Relaxed structures: Fm-3m HgF2(100) on I-4 Cu2ZnSnS4(100)

4 cells of HgF2(100) on 1 of Cu2ZnSnS4(100), with [001] along [010]; the film is strained by −2.6% and −2.8% in the plane and +2.9% along its normal. The learned potential PET-MAD placed the film on the substrate, for up to three pairs of terminations. DFT then relaxed up to 6 Å on each side of the interface, with the rest of the substrate held and the rest of the film rigid, and the same atoms of each slab alone.

The interface (18 Cu, 64 F, 32 Hg, 36 S, 9 Sn and 9 Zn atoms), relaxed in r2SCAN+rVV10:
168
Lattice="5.3958 0 0 0 10.7689 0 0 0 60.48" pbc="T T F"
S 1.843 4.797 6.76
S 3.369 6.274 6.864
Sn 2.123 8.341 7.974
Zn 5.387 5.524 8.15
Cu 2.264 3.329 8.35
Cu 0.347 10.395 8.739
S 1.499 1.409 9.282
S 4.068 4.079 9.435
S 4.008 9.297 9.447
S 1.252 6.74 9.658
Zn 2.773 10.751 10.746
Sn 0.036 2.68 10.838
Cu 2.706 5.37 10.753
Cu 5.345 8.118 10.901
S 4.066 6.667 12.105
S 1.294 9.521 12.115
S 4.011 1.289 12.231
S 1.458 4.083 12.214
Cu 0 0 13.51
Cu 2.698 2.692 13.51
Zn 0 5.385 13.51
Sn 2.698 8.077 13.51
S 1.393 1.3 14.781
S 3.968 4.085 14.815
S 1.305 6.684 14.938
S 4.125 9.469 14.903
Zn 2.698 0 16.208
Sn 0 2.692 16.208
Cu 2.698 5.385 16.208
Cu 0 8.077 16.208
S 4.091 6.684 17.479
S 1.27 9.469 17.513
S 4.003 1.3 17.636
S 1.428 4.085 17.601
Cu 0 0 18.906
Cu 2.698 2.692 18.906
Zn 0 5.385 18.906
Sn 2.698 8.077 18.906
S 1.393 1.3 20.177
S 3.968 4.085 20.211
S 1.305 6.684 20.334
S 4.125 9.469 20.299
Zn 2.698 0 21.604
Sn 0 2.692 21.604
Cu 2.698 5.385 21.604
Cu 0 8.077 21.604
S 4.091 6.684 22.874
S 1.27 9.469 22.909
S 4.003 1.3 23.032
S 1.428 4.085 22.997
Cu 0 0 24.302
Cu 2.698 2.692 24.302
Zn 0 5.385 24.302
Sn 2.698 8.077 24.302
S 1.408 1.3 25.561
S 3.966 4.076 25.605
S 1.286 6.697 25.737
S 4.133 9.463 25.686
Zn 2.725 0.007 26.992
Sn 0.005 2.674 26.995
Cu 2.675 5.373 26.974
Cu 5.364 8.063 27.028
S 4.002 6.69 28.267
S 1.227 9.544 28.266
S 4.075 1.249 28.447
S 1.427 4.068 28.397
Cu 2.792 2.735 29.567
Zn 5.259 5.304 29.627
Cu 0.292 0.225 29.71
Sn 2.589 8.154 29.72
F 4.268 8.712 30.59
F 1.759 1.432 30.763
S 4.096 3.873 31.017
S 1.284 6.538 31.047
F 1.857 9.443 31.169
F 4.813 0.445 31.49
Hg 0.143 2.638 32.496
Hg 2.891 0.176 32.567
Hg 2.98 5.298 32.722
Hg 0.277 8.09 32.656
F 1.395 1.409 33.783
F 4.348 9.362 33.797
F 1.527 4.006 33.986
F 4.327 6.692 34.021
F 1.647 9.503 34.017
F 1.696 6.696 34.131
F 4.137 1.298 34.152
F 4.259 3.987 34.247
Hg 0.2 10.761 35.429
Hg 2.885 2.687 35.514
Hg 0.228 5.372 35.516
Hg 2.919 8.089 35.473
F 1.569 1.328 36.788
F 4.225 9.417 36.789
F 4.286 1.309 36.916
F 1.56 4.015 36.885
F 1.547 6.734 36.908
F 4.258 6.748 36.874
F 1.531 9.44 36.866
F 4.265 4.048 36.965
Hg 0.208 2.688 38.314
Hg 2.906 5.38 38.314
Hg 0.208 8.072 38.314
Hg 2.906 10.764 38.314
F 1.557 1.342 39.739
F 4.255 1.342 39.739
F 1.557 4.034 39.739
F 4.255 4.034 39.739
F 1.557 6.726 39.739
F 4.255 6.726 39.739
F 1.557 9.418 39.739
F 4.255 9.418 39.739
Hg 2.906 2.688 41.163
Hg 0.208 5.38 41.163
Hg 2.906 8.072 41.163
Hg 0.208 10.764 41.163
F 1.557 1.342 42.588
F 4.255 1.342 42.588
F 1.557 4.034 42.588
F 4.255 4.034 42.588
F 1.557 6.726 42.588
F 4.255 6.726 42.588
F 1.557 9.418 42.588
F 4.255 9.418 42.588
Hg 0.208 2.688 44.012
Hg 2.906 5.38 44.012
Hg 0.208 8.072 44.012
Hg 2.906 10.764 44.012
F 1.557 1.342 45.437
F 4.255 1.342 45.437
F 1.557 4.034 45.437
F 4.255 4.034 45.437
F 1.557 6.726 45.437
F 4.255 6.726 45.437
F 1.557 9.418 45.437
F 4.255 9.418 45.437
Hg 2.906 2.688 46.861
Hg 0.208 5.38 46.861
Hg 2.906 8.072 46.861
Hg 0.208 10.764 46.861
F 1.557 1.342 48.286
F 4.255 1.342 48.286
F 1.557 4.034 48.286
F 4.255 4.034 48.286
F 1.557 6.726 48.286
F 4.255 6.726 48.286
F 1.557 9.418 48.286
F 4.255 9.418 48.286
Hg 2.903 0 49.714
Hg 0.205 2.693 49.714
Hg 2.903 5.385 49.714
Hg 0.205 8.077 49.714
F 1.551 1.343 51.021
F 4.249 4.035 51.021
F 1.551 6.728 51.021
F 4.249 9.42 51.021
F 4.258 1.343 51.253
F 1.56 4.035 51.253
F 4.258 6.728 51.253
F 1.56 9.42 51.253
Hg 0.226 0.012 52.594
Hg 2.923 2.704 52.594
Hg 0.226 5.396 52.594
Hg 2.923 8.088 52.594
F 1.602 1.348 53.688
F 4.3 4.04 53.688
F 1.602 6.732 53.688
F 4.3 9.424 53.688

The strained slab of Fm-3m HgF2(100) alone (64 F and 32 Hg atoms), relaxed in r2SCAN+rVV10:
96
Lattice="5.3958 0 0 0 10.7689 0 0 0 35.84" pbc="T T F"
F 1.712 4.167 6.848
F 4.405 1.474 6.863
F 4.402 6.865 6.851
F 1.706 9.558 6.854
Hg 3.013 0.089 7.937
Hg 0.321 2.784 7.939
Hg 3.008 5.474 7.937
Hg 0.321 8.16 7.935
F 1.546 1.322 9.262
F 4.246 4.018 9.268
F 1.548 6.701 9.272
F 4.251 9.386 9.261
F 4.24 1.312 9.506
F 1.536 4.004 9.513
F 4.236 6.695 9.51
F 1.547 9.397 9.498
Hg 2.908 2.674 10.817
Hg 0.201 5.367 10.814
Hg 2.908 8.066 10.814
Hg 0.207 10.756 10.814
F 1.556 1.333 12.194
F 4.255 4.018 12.201
F 1.558 6.711 12.206
F 4.253 9.412 12.194
F 4.255 1.329 12.261
F 1.552 4.022 12.267
F 4.249 6.718 12.269
F 1.556 9.407 12.267
Hg 0.205 2.674 13.65
Hg 2.903 5.366 13.65
Hg 0.205 8.058 13.65
Hg 2.903 10.75 13.65
F 1.554 1.328 15.074
F 4.252 1.328 15.074
F 1.554 4.02 15.074
F 4.252 4.02 15.074
F 1.554 6.712 15.074
F 4.252 6.712 15.074
F 1.554 9.404 15.074
F 4.252 9.404 15.074
Hg 2.903 2.674 16.499
Hg 0.205 5.366 16.499
Hg 2.903 8.058 16.499
Hg 0.205 10.75 16.499
F 1.554 1.328 17.923
F 4.252 1.328 17.923
F 1.554 4.02 17.923
F 4.252 4.02 17.923
F 1.554 6.712 17.923
F 4.252 6.712 17.923
F 1.554 9.404 17.923
F 4.252 9.404 17.923
Hg 0.205 2.674 19.348
Hg 2.903 5.366 19.348
Hg 0.205 8.058 19.348
Hg 2.903 10.75 19.348
F 1.554 1.328 20.772
F 4.252 1.328 20.772
F 1.554 4.02 20.772
F 4.252 4.02 20.772
F 1.554 6.712 20.772
F 4.252 6.712 20.772
F 1.554 9.404 20.772
F 4.252 9.404 20.772
Hg 2.903 2.674 22.197
Hg 0.205 5.366 22.197
Hg 2.903 8.058 22.197
Hg 0.205 10.75 22.197
F 1.554 1.328 23.621
F 4.252 1.328 23.621
F 1.554 4.02 23.621
F 4.252 4.02 23.621
F 1.554 6.712 23.621
F 4.252 6.712 23.621
F 1.554 9.404 23.621
F 4.252 9.404 23.621
Hg 0.202 2.678 25.049
Hg 2.9 5.371 25.049
Hg 0.202 8.063 25.049
Hg 2.9 10.755 25.049
F 1.549 1.329 26.357
F 4.247 4.021 26.357
F 1.549 6.714 26.357
F 4.247 9.406 26.357
F 4.255 1.329 26.588
F 1.557 4.021 26.588
F 4.255 6.713 26.588
F 1.557 9.406 26.588
Hg 2.921 2.69 27.929
Hg 0.223 5.382 27.929
Hg 2.921 8.074 27.929
Hg 0.223 10.767 27.929
F 1.599 1.334 29.023
F 4.297 4.026 29.023
F 1.599 6.718 29.023
F 4.297 9.41 29.023

The interface (18 Cu, 64 F, 32 Hg, 36 S, 9 Sn and 9 Zn atoms), relaxed in r2SCAN+rVV10:
168
Lattice="5.3958 0 0 0 10.7689 0 0 0 60.48" pbc="T T F"
S 1.429 9.623 6.627
S 3.938 6.584 6.691
Sn 2.661 8.156 7.94
Cu 0.255 10.191 8.333
Zn 5.148 5.97 8.391
Cu 2.686 2.675 9.158
S 1.24 1.166 9.484
S 4.138 4.163 9.537
S 1.423 6.748 9.634
S 4.058 9.38 9.615
Cu 2.729 5.372 10.911
Cu 0.019 8.05 10.895
Zn 2.709 10.719 10.909
Sn 0.029 2.676 11
S 4.102 6.687 12.211
S 1.262 9.462 12.249
S 1.463 4.11 12.345
S 3.975 1.28 12.374
Cu 0 0 13.637
Cu 2.698 2.692 13.637
Zn 0 5.385 13.637
Sn 2.698 8.077 13.637
S 1.393 1.3 14.908
S 3.968 4.085 14.943
S 4.125 9.469 15.03
S 1.305 6.684 15.065
Zn 2.698 0 16.335
Sn 0 2.692 16.335
Cu 2.698 5.385 16.335
Cu 0 8.077 16.335
S 4.091 6.684 17.606
S 1.27 9.469 17.64
S 1.428 4.085 17.728
S 4.003 1.3 17.763
Cu 0 0 19.033
Cu 2.698 2.692 19.033
Zn 0 5.385 19.033
Sn 2.698 8.077 19.033
S 1.393 1.3 20.304
S 3.968 4.085 20.338
S 4.125 9.469 20.426
S 1.305 6.684 20.461
Zn 2.698 0 21.731
Sn 0 2.692 21.731
Cu 2.698 5.385 21.731
Cu 0 8.077 21.731
S 4.091 6.684 23.002
S 1.27 9.469 23.036
S 1.428 4.085 23.124
S 4.003 1.3 23.159
Cu 0 0 24.429
Cu 2.698 2.692 24.429
Zn 0 5.385 24.429
Sn 2.698 8.077 24.429
S 1.393 1.285 25.688
S 3.974 4.076 25.71
S 4.111 9.486 25.838
S 1.305 6.691 25.861
Sn 5.378 2.664 27.116
Cu 2.746 5.418 27.093
Cu 5.374 8.07 27.121
Zn 2.697 0.035 27.165
S 1.477 4.053 28.422
S 4.178 6.615 28.405
S 1.23 9.493 28.442
S 3.93 1.398 28.624
Sn 2.711 8.021 29.698
Cu 5.269 10.744 29.71
Cu 2.584 2.826 29.958
Zn 0.065 5.069 29.966
F 3.825 4.543 30.766
S 1.238 6.737 31.175
S 3.962 9.515 31.158
F 0.757 0.854 31.297
F 1.04 3.721 31.258
F 3.28 2.005 31.592
Hg 2.506 0.012 32.724
Hg 5.195 2.522 32.723
Hg 2.417 5.278 32.74
Hg 5.108 8.065 32.88
F 3.733 4.022 33.93
F 1.251 1.266 34.116
F 3.742 6.685 34.133
F 1.149 9.398 34.092
F 3.917 1.324 34.243
F 1.04 3.964 34.164
F 1.021 6.718 34.274
F 3.802 9.391 34.34
Hg 2.47 2.652 35.587
Hg 5.145 5.326 35.612
Hg 2.447 8.028 35.653
Hg 5.184 10.724 35.658
F 3.823 3.987 36.927
F 1.107 1.307 36.995
F 3.795 1.331 37.046
F 1.133 3.994 37.009
F 3.822 6.668 37.005
F 1.112 9.385 37.008
F 1.124 6.689 37.051
F 3.8 9.37 37.087
Hg 5.163 2.65 38.455
Hg 2.466 5.342 38.455
Hg 5.163 8.034 38.455
Hg 2.466 10.727 38.455
F 1.117 1.304 39.879
F 3.814 1.304 39.879
F 1.117 3.996 39.879
F 3.814 3.996 39.879
F 1.117 6.688 39.879
F 3.814 6.688 39.879
F 1.117 9.38 39.879
F 3.814 9.38 39.879
Hg 2.466 2.65 41.304
Hg 5.163 5.342 41.304
Hg 2.466 8.034 41.304
Hg 5.163 10.727 41.304
F 1.117 1.304 42.728
F 3.814 1.304 42.728
F 1.117 3.996 42.728
F 3.814 3.996 42.728
F 1.117 6.688 42.728
F 3.814 6.688 42.728
F 1.117 9.38 42.728
F 3.814 9.38 42.728
Hg 5.163 2.65 44.153
Hg 2.466 5.342 44.153
Hg 5.163 8.034 44.153
Hg 2.466 10.727 44.153
F 1.117 1.304 45.577
F 3.814 1.304 45.577
F 1.117 3.996 45.577
F 3.814 3.996 45.577
F 1.117 6.688 45.577
F 3.814 6.688 45.577
F 1.117 9.38 45.577
F 3.814 9.38 45.577
Hg 2.466 2.65 47.002
Hg 5.163 5.342 47.002
Hg 2.466 8.034 47.002
Hg 5.163 10.727 47.002
F 1.117 1.304 48.426
F 3.814 1.304 48.426
F 1.117 3.996 48.426
F 3.814 3.996 48.426
F 1.117 6.688 48.426
F 3.814 6.688 48.426
F 1.117 9.38 48.426
F 3.814 9.38 48.426
Hg 5.16 2.655 49.854
Hg 2.462 5.347 49.854
Hg 5.16 8.039 49.854
Hg 2.462 10.731 49.854
F 1.111 1.305 51.162
F 3.809 3.997 51.162
F 1.111 6.69 51.162
F 3.809 9.382 51.162
F 3.817 1.305 51.394
F 1.119 3.997 51.394
F 3.817 6.69 51.394
F 1.119 9.382 51.394
Hg 2.483 2.666 52.735
Hg 5.181 5.358 52.735
Hg 2.483 8.05 52.735
Hg 5.181 10.743 52.735
F 1.162 1.31 53.829
F 3.86 4.002 53.829
F 1.162 6.694 53.829
F 3.86 9.386 53.829
